Relaxed structures from a DFT study of F at the coincidence interface of Rh(111) with N-terminated WC-type TaN(0001)

They can include metastable forms and reference structures, such as a clean host or a free molecule. Learned potentials proposed many of the starting structures, and made any amorphous part.

A periodic cell (FN52Rh96Ta39), relaxed in r2SCAN with the first 42 atoms held:
188
Lattice="10.7495 0 0 -5.3747 9.3093 0 -5.3747 3.1031 22.7178" pbc="T T T"
Ta 5.364 3.093 19.242
Ta -2.479 3.802 19.221
Ta 3.282 5.258 19.212
Ta -4.564 5.951 19.209
Ta -1.654 6.655 19.212
Ta 1.223 7.398 19.221
Ta -6.622 8.13 19.209
Ta -3.706 8.823 19.209
Ta -0.821 9.541 19.242
Ta -8.687 10.27 19.242
Ta -5.771 10.991 19.212
Ta -2.888 11.704 19.221
Ta 0.41 4.532 19.253
N -2.947 5.473 20.343
N 2.905 6.968 20.343
N -4.964 7.635 20.312
N -4.101 10.463 20.343
N -0.821 3.292 20.441
N 2.099 4.085 20.441
N -5.826 4.811 20.35
N -0.047 6.218 20.441
N -2.087 8.3 20.35
N 0.832 9.041 20.45
N -6.979 9.793 20.35
N -1.27 11.221 20.45
N -9.081 11.952 20.45
Rh 0.444 7.637 22.11
Rh -7.671 12.317 22.11
Rh -2.291 12.259 22.11
Rh 1.814 5.198 22.228
Rh -6.22 5.251 22.236
Rh -3.533 5.37 22.234
Rh -0.868 5.414 22.228
Rh -7.641 7.527 22.234
Rh -2.272 7.739 22.236
Rh -9.038 9.901 22.182
Rh -6.401 9.914 22.236
Rh -3.719 10.006 22.234
Rh -0.965 10.03 22.182
Rh -10.265 12.283 22.182
Rh -5.089 12.293 22.228
Rh -4.964 7.635 22.28
Rh 5.735 6.072 1.643
Rh -3.638 8.399 1.648
Rh 4.399 8.429 1.634
Rh 0.414 1.423 1.681
Rh 3.09 1.44 1.666
Rh 5.756 1.427 1.683
Rh 8.464 1.41 1.672
Rh -0.948 3.74 1.694
Rh 7.1 3.728 1.659
Rh 1.734 3.769 1.694
Rh 4.414 3.777 1.675
Rh -2.327 6.052 1.677
Rh 0.362 6.078 1.693
Rh 3.047 6.112 1.676
Rh -0.988 8.398 1.675
Rh 1.697 8.419 1.665
Rh 7.069 0.646 3.845
Rh 9.755 0.644 3.841
Rh 5.733 2.974 3.849
Rh 8.41 2.975 3.847
Rh 4.392 5.299 3.842
Rh 7.063 5.307 3.844
Rh -2.337 7.639 3.842
Rh 5.724 7.626 3.829
Rh 1.707 0.641 3.852
Rh 4.391 0.653 3.854
Rh 0.364 2.969 3.865
Rh 3.055 2.971 3.864
Rh -0.993 5.307 3.862
Rh 1.709 5.306 3.862
Rh 0.356 7.64 3.858
Rh 3.042 7.624 3.855
Rh -1.011 2.195 6.015
Rh 1.692 2.193 6.045
Rh 7.047 2.197 6.048
Rh -2.358 4.521 6.024
Rh 0.336 4.521 6.035
Rh 3.02 4.518 6.047
Rh 5.696 4.516 6.045
Rh -3.712 6.849 6.021
Rh 4.355 6.849 6.024
Rh -0.998 6.856 6.028
Rh 1.679 6.861 6.043
Rh -5.049 9.179 5.989
Rh -2.344 9.18 6.047
Rh 3.02 9.186 6.028
Rh 4.369 2.193 6.071
Rh 0.342 9.183 6.071
Rh -2.431 6.137 8.109
Rh 0.279 1.399 8.177
Rh 5.697 1.427 8.244
Rh 8.358 1.409 8.201
Rh 1.644 3.705 8.226
Rh -1.067 3.762 8.188
Rh 7.012 3.781 8.213
Rh 3.016 6.034 8.23
Rh 0.392 6.088 8.188
Rh 5.668 6.075 8.217
Rh -3.746 8.433 8.181
Rh -1.009 8.445 8.239
Rh 4.341 8.383 8.193
Rh 3 1.417 8.264
Rh 4.343 3.718 8.26
Rh 1.674 8.395 8.277
F -1.246 6.223 9.97
Rh -2.49 2.928 10.32
Rh 0.179 2.876 10.278
Rh 1.635 5.173 10.397
Rh 4.363 5.245 10.438
Rh -3.761 5.349 10.424
Rh 3.069 7.526 10.415
Rh -5.057 7.638 10.358
Rh -2.476 7.916 10.398
Rh -6.479 9.899 10.373
Rh -3.843 9.992 10.424
Rh 2.902 2.924 10.534
Rh 5.705 2.992 10.468
Rh 1.663 9.925 10.474
Rh -1.013 10.029 10.485
Rh 0.53 7.632 10.606
Rh -1.047 4.817 11.304
N 4.157 1.91 12.193
N 7.104 2.638 12.193
N 2.129 4.096 12.238
N 0.858 9.068 12.217
N -0.655 3.248 12.329
N 4.969 4.804 12.283
N -2.887 5.489 12.275
N 0.067 6.302 12.288
N 2.956 6.98 12.322
N -4.934 7.632 12.335
N -2.06 8.274 12.308
N -6.92 9.801 12.313
N -4.076 10.46 12.332
Ta 2.534 2.397 13.431
Ta 5.42 3.093 13.408
Ta 3.33 5.261 13.441
Ta -4.53 5.949 13.429
Ta -0.795 9.543 13.415
Ta 2.113 10.286 13.411
Ta -2.427 3.81 13.463
Ta 0.483 4.556 13.496
Ta -1.596 6.659 13.48
Ta 1.292 7.438 13.461
Ta -6.576 8.133 13.466
Ta -3.665 8.816 13.454
Ta -5.721 10.966 13.488
N -3.693 2.617 14.91
N 2.11 4.063 14.938
N 4.988 4.764 14.922
N -2.864 5.465 14.939
N 2.911 6.935 14.948
N -4.932 7.629 14.941
N -2.033 8.354 14.937
N 0.849 9.084 14.917
N -7 9.797 14.942
N -4.088 10.505 14.947
N -1.206 11.221 14.903
N -0.786 3.348 14.964
N 0.031 6.207 14.959
Ta 2.511 2.388 16.334
Ta 5.396 3.099 16.327
Ta -2.459 3.811 16.34
Ta 3.329 5.254 16.333
Ta -4.527 5.957 16.326
Ta -1.632 6.676 16.341
Ta 1.257 7.404 16.343
Ta -6.596 8.119 16.335
Ta -3.692 8.829 16.334
Ta -0.804 9.55 16.331
Ta 2.085 10.265 16.332
Ta -5.76 10.983 16.347
Ta 0.439 4.536 16.359
N 2.081 4.063 17.748
N 4.97 4.763 17.729
N -2.887 5.468 17.726
N 2.894 6.932 17.727
N -4.947 7.633 17.718
N -2.044 8.351 17.733
N -7.021 9.793 17.734
N -4.099 10.507 17.728
N -3.711 2.616 17.754
N -0.806 3.339 17.753
N 0.007 6.199 17.752
N 0.831 9.075 17.755
N -1.221 11.221 17.753

A slab (FN52Rh96Ta39), relaxed in r2SCAN with the first 42 atoms held:
188
Lattice="10.7495 0 0 -5.3747 9.3093 0 0 0 33.78" pbc="T T F"
Ta 4.554 0.231 13.391
Ta 7.436 0.96 13.391
Ta -0.397 1.681 13.361
Ta 2.486 2.393 13.37
Ta 5.363 3.092 13.391
Ta 8.27 3.801 13.37
Ta 0.41 4.53 13.402
Ta 3.281 5.257 13.361
Ta 6.184 5.95 13.358
Ta -1.655 6.654 13.361
Ta 1.222 7.397 13.37
Ta 4.126 8.129 13.358
Ta -3.707 8.822 13.358
N 9.144 0.483 14.499
N 1.273 1.152 14.492
N 4.922 4.809 14.499
N -2.947 5.472 14.492
N 2.904 6.967 14.492
N 5.784 7.633 14.461
N -2.088 8.299 14.499
N 4.104 1.91 14.599
N 7.043 2.641 14.599
N -0.821 3.291 14.59
N 2.099 4.084 14.59
N -0.048 6.216 14.59
N 0.832 9.04 14.599
Rh 7.085 0.591 16.331
Rh 4.41 0.719 16.331
Rh 3.083 2.949 16.259
Rh 5.859 2.972 16.331
Rh 8.452 3.007 16.259
Rh 0.443 7.636 16.259
Rh 9.723 0.604 16.385
Rh 1.655 0.696 16.383
Rh 0.285 2.982 16.377
Rh 1.813 5.197 16.377
Rh 4.528 5.25 16.385
Rh -0.869 5.412 16.377
Rh 7.215 5.369 16.383
Rh 3.107 7.526 16.383
Rh 5.784 7.633 16.429
Rh -2.273 7.738 16.385
F 6.199 5.953 3.766
Ta 6.199 5.963 5.629
N 4.941 4.747 6.383
N -2.866 5.485 6.379
N 5.774 7.666 6.369
N 9.069 0.454 6.544
N 6.987 2.689 6.514
N -0.008 6.239 6.549
N 2.966 6.919 6.507
N -2.106 8.287 6.508
N 0.824 9.07 6.543
N 1.266 1.133 6.551
N 4.163 1.897 6.551
N -0.895 3.346 6.556
N 2.1 4.112 6.558
Ta 4.498 0.199 7.497
Ta 7.433 1.013 7.499
Ta 1.295 7.374 7.495
Ta 4.194 8.139 7.547
Ta -0.399 1.701 7.553
Ta 2.441 2.386 7.555
Ta 5.318 3.14 7.562
Ta 8.254 3.878 7.565
Ta 0.425 4.503 7.56
Ta 3.363 5.227 7.564
Ta -1.665 6.614 7.557
Ta -3.77 8.79 7.556
N 9.09 0.497 9.11
N 1.237 1.217 9.125
N 4.118 1.897 9.117
N 7.025 2.619 9.09
N -0.806 3.33 9.132
N 2.042 4.04 9.133
N 4.861 4.674 9.115
N -2.77 5.447 9.112
N 0.011 6.189 9.116
N 2.885 6.918 9.082
N 5.751 7.764 9.103
N -2.066 8.351 9.083
N 0.823 9.069 9.105
Ta 6.196 5.96 10.342
Ta 4.548 0.232 10.485
Ta 7.434 0.951 10.486
Ta -0.417 1.675 10.498
Ta 2.476 2.379 10.502
Ta 5.359 3.094 10.49
Ta 8.276 3.814 10.488
Ta 0.416 4.531 10.512
Ta 3.297 5.239 10.484
Ta -1.648 6.668 10.481
Ta 1.234 7.4 10.481
Ta 4.131 8.127 10.472
Ta -3.728 8.835 10.476
N 5.786 7.621 11.848
N 9.085 0.479 11.891
N 1.252 1.192 11.889
N 4.139 1.905 11.918
N 7.025 2.613 11.918
N -0.823 3.339 11.912
N 2.064 4.061 11.912
N 4.96 4.771 11.869
N -2.911 5.473 11.861
N -0.007 6.2 11.907
N 2.874 6.932 11.884
N -2.061 8.348 11.891
N 0.817 9.069 11.909
Rh 1.729 2.211 18.543
Rh 4.439 2.217 18.527
Rh 7.143 2.199 18.527
Rh -2.257 4.548 18.544
Rh 1.76 6.832 18.543
Rh 0.4 9.175 18.526
Rh -0.958 2.197 18.553
Rh 0.411 4.53 18.565
Rh 3.116 4.512 18.553
Rh 5.817 4.528 18.558
Rh 4.453 6.843 18.572
Rh -3.614 6.875 18.572
Rh -0.926 6.882 18.553
Rh -4.983 9.182 18.572
Rh -2.29 9.213 18.558
Rh 3.08 9.16 18.558
Rh 0.406 1.431 20.742
Rh 3.102 1.427 20.741
Rh 5.786 1.427 20.733
Rh 8.467 1.434 20.734
Rh 1.752 3.748 20.735
Rh 4.441 3.746 20.733
Rh -0.936 3.76 20.736
Rh 7.128 3.752 20.74
Rh -2.271 6.085 20.742
Rh 0.418 6.082 20.736
Rh 3.099 6.076 20.742
Rh -0.924 8.412 20.734
Rh 1.754 8.413 20.74
Rh 5.789 6.077 20.753
Rh -3.616 8.414 20.754
Rh 4.437 8.411 20.753
Rh 1.756 0.655 22.947
Rh 4.442 0.654 22.944
Rh 7.13 0.65 22.944
Rh 9.819 0.653 22.945
Rh 3.101 2.983 22.945
Rh 5.789 2.98 22.944
Rh 8.477 2.977 22.945
Rh 4.443 5.308 22.945
Rh 7.134 5.306 22.947
Rh -2.275 7.633 22.945
Rh 0.41 7.633 22.945
Rh 3.098 7.632 22.947
Rh 5.788 7.634 22.949
Rh 0.414 2.982 22.951
Rh -0.93 5.305 22.951
Rh 1.754 5.306 22.951
Rh -0.933 2.203 25.127
Rh 1.757 2.205 25.127
Rh 4.443 2.205 25.125
Rh 7.13 2.202 25.125
Rh -2.276 4.528 25.126
Rh 0.411 4.531 25.129
Rh 3.099 4.531 25.126
Rh 5.786 4.529 25.124
Rh -3.619 6.857 25.125
Rh -0.933 6.859 25.126
Rh 1.752 6.86 25.126
Rh 4.441 6.858 25.125
Rh -4.963 9.188 25.126
Rh -2.275 9.187 25.125
Rh 0.409 9.187 25.125
Rh 3.097 9.187 25.125
Rh 0.415 1.428 27.279
Rh 3.102 1.429 27.279
Rh 5.79 1.428 27.279
Rh 8.477 1.429 27.278
Rh -0.929 3.757 27.28
Rh 1.758 3.756 27.281
Rh 4.445 3.755 27.278
Rh 7.134 3.756 27.279
Rh -2.272 6.083 27.279
Rh 0.416 6.082 27.28
Rh 3.103 6.083 27.279
Rh 5.79 6.084 27.277
Rh -3.616 8.409 27.277
Rh -0.928 8.409 27.278
Rh 1.759 8.409 27.278
Rh 4.447 8.409 27.277

A slab (N52Rh96Ta39), relaxed in r2SCAN with the first 42 atoms held:
187
Lattice="10.7495 0 0 -5.3747 9.3093 0 0 0 33.78" pbc="T T F"
Ta 4.554 0.231 13.391
Ta 7.436 0.96 13.391
Ta -0.397 1.681 13.361
Ta 2.486 2.393 13.37
Ta 5.363 3.092 13.391
Ta 8.27 3.801 13.37
Ta 0.41 4.53 13.402
Ta 3.281 5.257 13.361
Ta 6.184 5.95 13.358
Ta -1.655 6.654 13.361
Ta 1.222 7.397 13.37
Ta 4.126 8.129 13.358
Ta -3.707 8.822 13.358
N 9.144 0.483 14.499
N 1.273 1.152 14.492
N 4.922 4.809 14.499
N -2.947 5.472 14.492
N 2.904 6.967 14.492
N 5.784 7.633 14.461
N -2.088 8.299 14.499
N 4.104 1.91 14.599
N 7.043 2.641 14.599
N -0.821 3.291 14.59
N 2.099 4.084 14.59
N -0.048 6.216 14.59
N 0.832 9.04 14.599
Rh 7.085 0.591 16.331
Rh 4.41 0.719 16.331
Rh 3.083 2.949 16.259
Rh 5.859 2.972 16.331
Rh 8.452 3.007 16.259
Rh 0.443 7.636 16.259
Rh 9.723 0.604 16.385
Rh 1.655 0.696 16.383
Rh 0.285 2.982 16.377
Rh 1.813 5.197 16.377
Rh 4.528 5.25 16.385
Rh -0.869 5.412 16.377
Rh 7.215 5.369 16.383
Rh 3.107 7.526 16.383
Rh 5.784 7.633 16.429
Rh -2.273 7.738 16.385
Ta 6.198 5.963 5.698
N 5.765 7.661 6.341
N 4.949 4.743 6.355
N -2.869 5.495 6.352
N 9.091 0.451 6.537
N 1.233 1.119 6.541
N 4.154 1.918 6.544
N 6.991 2.712 6.514
N -0.89 3.382 6.546
N 2.128 4.089 6.547
N -0.023 6.222 6.543
N 2.983 6.904 6.507
N -2.128 8.28 6.509
N 0.823 9.07 6.548
Ta 4.499 0.199 7.511
Ta 7.432 1.011 7.512
Ta -0.422 1.729 7.549
Ta 2.428 2.352 7.55
Ta 1.294 7.375 7.508
Ta 5.322 3.108 7.576
Ta 8.257 3.864 7.571
Ta 0.461 4.509 7.555
Ta 3.348 5.232 7.569
Ta -1.64 6.634 7.571
Ta 4.162 8.152 7.562
Ta -3.761 8.799 7.56
N 9.079 0.494 9.108
N 1.247 1.215 9.122
N 4.126 1.887 9.115
N 7.02 2.607 9.096
N -0.813 3.322 9.129
N 2.038 4.05 9.13
N 4.861 4.674 9.099
N -2.77 5.447 9.097
N 0.016 6.2 9.114
N 2.877 6.929 9.088
N 5.751 7.764 9.088
N -2.053 8.352 9.089
N 0.823 9.069 9.114
Ta 6.196 5.96 10.338
Ta 4.549 0.231 10.49
Ta 7.432 0.95 10.491
Ta -0.417 1.673 10.495
Ta 2.477 2.38 10.499
Ta 5.359 3.095 10.489
Ta 8.274 3.814 10.486
Ta 0.416 4.531 10.51
Ta 3.298 5.241 10.482
Ta -1.649 6.667 10.481
Ta 1.234 7.402 10.486
Ta 4.132 8.126 10.472
Ta -3.727 8.834 10.473
N 5.787 7.62 11.846
N 9.087 0.48 11.892
N 1.253 1.191 11.887
N 4.137 1.906 11.918
N 7.024 2.615 11.918
N -0.823 3.339 11.91
N 2.064 4.061 11.91
N 4.961 4.773 11.867
N -2.913 5.472 11.859
N -0.008 6.198 11.907
N 2.876 6.931 11.885
N -2.063 8.346 11.892
N 0.817 9.069 11.913
Rh 1.729 2.211 18.543
Rh 4.438 2.217 18.527
Rh 7.143 2.199 18.527
Rh -2.257 4.548 18.544
Rh 1.76 6.832 18.543
Rh 0.4 9.175 18.526
Rh -0.958 2.197 18.552
Rh 0.411 4.53 18.565
Rh 3.116 4.512 18.553
Rh 5.816 4.528 18.558
Rh 4.453 6.843 18.572
Rh -3.614 6.875 18.572
Rh -0.927 6.882 18.553
Rh -4.983 9.182 18.572
Rh -2.29 9.213 18.558
Rh 3.08 9.16 18.558
Rh 0.406 1.431 20.742
Rh 3.101 1.427 20.74
Rh 5.785 1.427 20.732
Rh 8.466 1.433 20.734
Rh 1.752 3.748 20.735
Rh 4.44 3.746 20.733
Rh -0.937 3.76 20.736
Rh 7.127 3.752 20.74
Rh -2.271 6.085 20.742
Rh 0.417 6.082 20.736
Rh 3.098 6.076 20.742
Rh -0.924 8.412 20.734
Rh 1.754 8.412 20.74
Rh 5.788 6.076 20.753
Rh -3.617 8.414 20.754
Rh 4.436 8.41 20.753
Rh 1.755 0.655 22.947
Rh 4.442 0.653 22.944
Rh 7.129 0.65 22.944
Rh 9.819 0.652 22.945
Rh 3.1 2.982 22.945
Rh 5.789 2.979 22.944
Rh 8.476 2.977 22.945
Rh 4.442 5.308 22.945
Rh 7.133 5.305 22.947
Rh -2.276 7.633 22.945
Rh 0.409 7.633 22.945
Rh 3.097 7.632 22.946
Rh 5.787 7.634 22.949
Rh 0.413 2.981 22.951
Rh -0.93 5.304 22.951
Rh 1.753 5.306 22.951
Rh -0.934 2.202 25.127
Rh 1.756 2.205 25.127
Rh 4.443 2.204 25.125
Rh 7.129 2.201 25.125
Rh -2.277 4.528 25.126
Rh 0.41 4.531 25.128
Rh 3.098 4.531 25.126
Rh 5.785 4.529 25.124
Rh -3.62 6.856 25.125
Rh -0.934 6.859 25.126
Rh 1.751 6.859 25.126
Rh 4.44 6.858 25.125
Rh -4.964 9.187 25.126
Rh -2.276 9.187 25.125
Rh 0.408 9.186 25.125
Rh 3.096 9.186 25.125
Rh 0.414 1.427 27.279
Rh 3.1 1.428 27.278
Rh 5.789 1.428 27.279
Rh 8.476 1.428 27.278
Rh -0.93 3.756 27.28
Rh 1.757 3.755 27.281
Rh 4.444 3.755 27.278
Rh 7.133 3.756 27.279
Rh -2.273 6.083 27.279
Rh 0.415 6.082 27.28
Rh 3.102 6.082 27.279
Rh 5.789 6.083 27.277
Rh -3.617 8.409 27.277
Rh -0.929 8.409 27.278
Rh 1.758 8.408 27.278
Rh 4.446 8.409 27.277

A slab (FN52Rh96Ta39), relaxed in r2SCAN with the first 42 atoms held:
188
Lattice="10.7495 0 0 -5.3747 9.3093 0 0 0 33.78" pbc="T T F"
Ta 4.554 0.231 13.391
Ta 7.436 0.96 13.391
Ta -0.397 1.681 13.361
Ta 2.486 2.393 13.37
Ta 5.363 3.092 13.391
Ta 8.27 3.801 13.37
Ta 0.41 4.53 13.402
Ta 3.281 5.257 13.361
Ta 6.184 5.95 13.358
Ta -1.655 6.654 13.361
Ta 1.222 7.397 13.37
Ta 4.126 8.129 13.358
Ta -3.707 8.822 13.358
N 9.144 0.483 14.499
N 1.273 1.152 14.492
N 4.922 4.809 14.499
N -2.947 5.472 14.492
N 2.904 6.967 14.492
N 5.784 7.633 14.461
N -2.088 8.299 14.499
N 4.104 1.91 14.599
N 7.043 2.641 14.599
N -0.821 3.291 14.59
N 2.099 4.084 14.59
N -0.048 6.216 14.59
N 0.832 9.04 14.599
Rh 7.085 0.591 16.331
Rh 4.41 0.719 16.331
Rh 3.083 2.949 16.259
Rh 5.859 2.972 16.331
Rh 8.452 3.007 16.259
Rh 0.443 7.636 16.259
Rh 9.723 0.604 16.385
Rh 1.655 0.696 16.383
Rh 0.285 2.982 16.377
Rh 1.813 5.197 16.377
Rh 4.528 5.25 16.385
Rh -0.869 5.412 16.377
Rh 7.215 5.369 16.383
Rh 3.107 7.526 16.383
Rh 5.784 7.633 16.429
Rh -2.273 7.738 16.385
N 9.09 0.481 6.506
N 1.235 1.196 6.505
N 4.129 1.912 6.512
N 7.023 2.629 6.512
N -0.832 3.346 6.511
N 2.061 4.061 6.511
N 4.956 4.776 6.507
N -2.899 5.493 6.505
N -0.004 6.209 6.511
N 2.889 6.926 6.505
N 5.783 7.641 6.499
N -2.072 8.358 6.507
N 0.822 9.074 6.512
Ta 4.545 0.235 7.523
Ta 7.437 0.954 7.522
Ta -0.419 1.67 7.517
Ta 2.474 2.383 7.52
Ta 5.368 3.099 7.523
Ta 8.264 3.819 7.52
Ta 0.408 4.532 7.526
Ta 3.301 5.247 7.517
Ta 6.196 5.965 7.511
Ta -1.657 6.68 7.517
Ta 1.237 7.396 7.52
Ta 4.13 8.114 7.511
Ta -3.725 8.829 7.511
N 9.09 0.477 9.094
N 1.241 1.191 9.093
N 4.134 1.903 9.101
N 7.023 2.618 9.101
N -0.828 3.338 9.1
N 2.061 4.053 9.1
N 4.954 4.764 9.094
N -2.897 5.48 9.093
N -0.003 6.198 9.1
N 2.886 6.918 9.093
N 5.785 7.633 9.087
N -2.065 8.348 9.094
N 0.822 9.067 9.101
Ta 4.545 0.234 10.485
Ta 7.437 0.95 10.485
Ta -0.413 1.668 10.476
Ta 2.48 2.384 10.48
Ta 5.371 3.097 10.485
Ta 8.265 3.811 10.48
Ta 0.41 4.53 10.49
Ta 3.3 5.248 10.476
Ta 6.196 5.959 10.469
Ta -1.658 6.674 10.476
Ta 1.233 7.396 10.48
Ta 4.128 8.114 10.469
Ta -3.721 8.827 10.469
N 9.09 0.48 11.883
N 1.254 1.194 11.876
N 4.136 1.909 11.909
N 7.026 2.614 11.909
N -0.822 3.335 11.899
N 2.061 4.061 11.898
N 4.952 4.764 11.883
N -2.901 5.467 11.876
N -0.01 6.194 11.899
N 2.876 6.93 11.876
N 5.784 7.633 11.864
N -2.064 8.347 11.883
N 0.817 9.068 11.909
Rh 1.728 2.213 18.542
Rh 4.44 2.218 18.528
Rh 7.142 2.199 18.527
Rh -2.257 4.549 18.544
Rh 1.76 6.833 18.544
Rh 0.399 9.175 18.526
Rh -0.959 2.197 18.554
Rh 0.412 4.529 18.564
Rh 3.114 4.511 18.551
Rh 5.818 4.529 18.558
Rh 4.453 6.843 18.572
Rh -3.614 6.876 18.571
Rh -0.927 6.883 18.553
Rh -4.983 9.182 18.572
Rh -2.29 9.214 18.558
Rh 3.081 9.16 18.557
Rh 0.403 1.429 20.743
Rh 3.103 1.425 20.741
Rh 5.786 1.427 20.733
Rh 8.466 1.434 20.734
Rh 1.752 3.748 20.719
Rh 4.442 3.745 20.734
Rh -0.94 3.759 20.737
Rh 7.126 3.751 20.742
Rh -2.272 6.086 20.742
Rh 0.417 6.085 20.736
Rh 3.098 6.079 20.743
Rh -0.923 8.413 20.736
Rh 1.753 8.413 20.74
Rh 5.788 6.077 20.753
Rh -3.617 8.414 20.754
Rh 4.435 8.412 20.756
Rh 1.755 0.66 22.946
Rh 4.437 0.659 22.947
Rh 7.129 0.651 22.936
Rh 9.822 0.657 22.948
Rh 0.418 2.985 22.946
Rh 3.094 2.987 22.94
Rh 5.783 2.981 22.947
Rh 8.482 2.978 22.948
Rh -0.927 5.303 22.949
Rh 1.753 5.3 22.946
Rh 4.438 5.306 22.944
Rh 7.133 5.306 22.946
Rh -2.276 7.633 22.944
Rh 0.411 7.628 22.948
Rh 3.095 7.627 22.949
Rh 5.787 7.635 22.948
Rh 1.757 2.207 25.118
Rh 7.129 2.202 25.111
Rh -2.278 4.53 25.122
Rh 0.411 4.531 25.119
Rh 3.098 4.532 25.118
Rh 5.786 4.53 25.12
Rh -3.62 6.857 25.122
Rh -0.935 6.859 25.122
Rh 4.441 6.859 25.121
Rh -4.963 9.187 25.122
Rh -2.277 9.186 25.121
Rh 0.409 9.188 25.111
Rh 3.095 9.188 25.111
Rh -0.955 2.191 25.168
Rh 4.464 2.192 25.169
Rh 1.752 6.885 25.169
Rh 0.426 1.428 27.279
Rh 3.087 1.431 27.278
Rh 5.756 1.447 27.294
Rh 8.507 1.447 27.291
Rh -0.923 3.768 27.281
Rh 1.756 3.756 27.274
Rh 4.436 3.767 27.278
Rh 7.133 3.786 27.268
Rh -2.273 6.083 27.279
Rh 0.408 6.07 27.28
Rh 3.107 6.072 27.28
Rh 5.788 6.084 27.276
Rh -3.618 8.411 27.277
Rh -0.954 8.395 27.267
Rh 1.756 8.373 27.293
Rh 4.47 8.396 27.266
F 7.121 0.659 28.856
